Relaxed point defects in Cu2ZnSiSe4 (Pmn21)

Each is one defect in a periodic cell, named by the atoms that it adds and removes. Nearby atoms may have rearranged, and its site needn't be the most stable one. Unless it was free, the lattice is the bulk crystal's, which may come from another functional.

One Se vacancy (Cu16Se31Si8Zn8), relaxed in HSE06:
63
Lattice="7.7775 6.832 -6.4834 0 -13.6639 0 -15.555 -13.6639 0" pbc="T T T"
Cu -5.747 -12.437 -6.474
Cu -1.938 -5.653 -6.461
Cu 2.237 0.885 -6.334
Se -7.809 -9.038 -4.269
Se 0.006 -2.208 -4.257
Se -7.791 -15.818 -4.248
Se -1.994 -12.454 -4.188
Se -0.004 -8.935 -4.206
Se -9.842 -19.441 -4.072
Se -3.893 -16.071 -4.063
Se -5.728 -12.562 -4.055
Se -9.819 -12.542 -4.057
Se -3.9 -9.271 -4.069
Se 3.893 -9.259 -4.053
Se -5.711 -5.753 -4.057
Se 3.909 -2.424 -4.081
Se -2.044 -5.703 -4.038
Se 2.062 -5.701 -4.048
Se 2.004 1.149 -4.002
Zn -7.788 -18.178 -3.884
Cu -1.936 -14.78 -3.306
Si -3.869 -11.421 -3.326
Zn -7.771 -11.292 -3.295
Zn -0.044 -11.16 -3.285
Cu -5.839 -8.087 -3.267
Si 3.906 -4.553 -3.296
Si -3.88 -4.549 -3.302
Zn 0.011 -4.452 -3.295
Si 3.893 2.263 -3.288
Cu -5.814 -14.874 -3.168
Cu -9.763 -14.841 -3.16
Cu -1.989 -8.029 -3.218
Cu 1.984 -8.01 -3.22
Cu 1.966 -1.201 -3.249
Cu -9.735 -21.753 -3.145
Se -11.495 -18.333 -1.004
Se -3.915 -11.565 -1.028
Se -11.664 -11.455 -0.995
Se -3.936 -4.628 -1.002
Se -1.893 -14.817 -0.858
Se -5.924 -8.056 -0.858
Se -13.683 -21.598 -0.806
Se -9.575 -21.55 -0.76
Se -6.098 -14.979 -0.781
Se -13.732 -14.804 -0.827
Se -9.667 -14.783 -0.76
Se -7.773 -11.292 -0.813
Se -0.003 -11.212 -0.793
Se -1.883 -7.955 -0.804
Se 0.033 -4.435 -0.809
Zn -11.606 -22.843 -0.084
Zn -11.682 -16.038 -0.091
Zn -3.984 -16.025 -0.059
Zn -3.875 -9.308 -0.084
Si -7.804 -9.137 -0.069
Si 0 -9.041 -0.07
Si -0.035 -2.271 -0.081
Cu -9.187 -18.267 -0.021
Si -7.983 -16.264 -0.012
Cu -5.885 -12.644 -0.011
Cu -13.624 -12.487 -0.008
Cu -1.924 -12.509 -0.019
Cu -1.949 -5.619 -0.002
